Relaxed point defects in YSeAg (Pnma)

Each is one defect in a periodic cell, named by the atoms that it adds and removes. Nearby atoms may have rearranged, and its site needn't be the most stable one. Unless it was free, the lattice is the bulk crystal's, which may come from another functional.

One Ag vacancy (Ag23Se24Y24), relaxed in r2SCAN+rVV10:
71
Lattice="-8.0623 0 6.5216 -16.1245 0 0 0 -16.1302 0" pbc="T T T"
Se -13.195 -12.096 0.336
Se -5.152 -12.103 0.325
Se -13.186 -6.721 0.343
Se -5.126 -6.721 0.341
Se -13.195 -1.346 0.336
Se -5.152 -1.339 0.325
Ag -16.153 -12.099 0.431
Ag -8.095 -12.146 0.428
Ag -16.149 -6.721 0.431
Ag -8.098 -6.721 0.425
Ag -16.153 -1.343 0.431
Ag -8.095 -1.296 0.428
Y -5.524 -14.786 1.121
Y -13.524 -14.786 1.184
Y -13.531 -9.415 1.154
Y -5.45 -9.411 1.166
Y -13.531 -4.027 1.154
Y -5.45 -4.031 1.166
Y -9.409 -14.786 1.88
Y -17.526 -14.786 2.135
Y -17.556 -9.409 2.096
Y -9.494 -9.418 2.119
Y -17.556 -4.033 2.096
Y -9.494 -4.024 2.119
Ag -12.127 -12.093 2.835
Ag -4.073 -12.097 2.82
Ag -12.113 -6.721 2.837
Ag -4.056 -6.721 2.83
Ag -12.127 -1.349 2.835
Ag -4.073 -1.345 2.82
Se -17.229 -12.091 2.925
Se -9.16 -12.106 2.929
Se -17.224 -6.721 2.922
Se -9.149 -6.721 2.93
Se -17.229 -1.35 2.925
Se -9.16 -1.336 2.929
Ag -20.162 -14.786 3.648
Se -6.994 -14.786 3.574
Se -15.043 -9.402 3.591
Se -6.961 -9.41 3.606
Se -15.043 -4.04 3.591
Se -6.961 -4.032 3.606
Se -15.007 -14.786 3.655
Ag -11.974 -14.786 3.658
Ag -20.122 -9.411 3.7
Ag -12.078 -9.407 3.689
Ag -20.122 -4.03 3.7
Ag -12.078 -4.035 3.689
Y -14.723 -12.106 4.42
Y -6.649 -12.11 4.414
Y -14.692 -6.721 4.418
Y -6.631 -6.721 4.421
Y -14.723 -1.336 4.42
Y -6.649 -1.332 4.414
Y -18.736 -12.098 5.365
Y -10.663 -12.123 5.364
Y -18.732 -6.721 5.363
Y -10.659 -6.721 5.375
Y -18.736 -1.344 5.365
Y -10.663 -1.319 5.364
Se -19.093 -14.786 6.131
Ag -8.038 -14.786 6.094
Ag -16.086 -9.419 6.11
Ag -8.04 -9.411 6.088
Ag -16.086 -4.023 6.11
Ag -8.04 -4.031 6.088
Se -11.017 -14.786 6.221
Se -19.055 -9.408 6.195
Se -11.006 -9.419 6.177
Se -19.055 -4.034 6.195
Se -11.006 -4.023 6.177
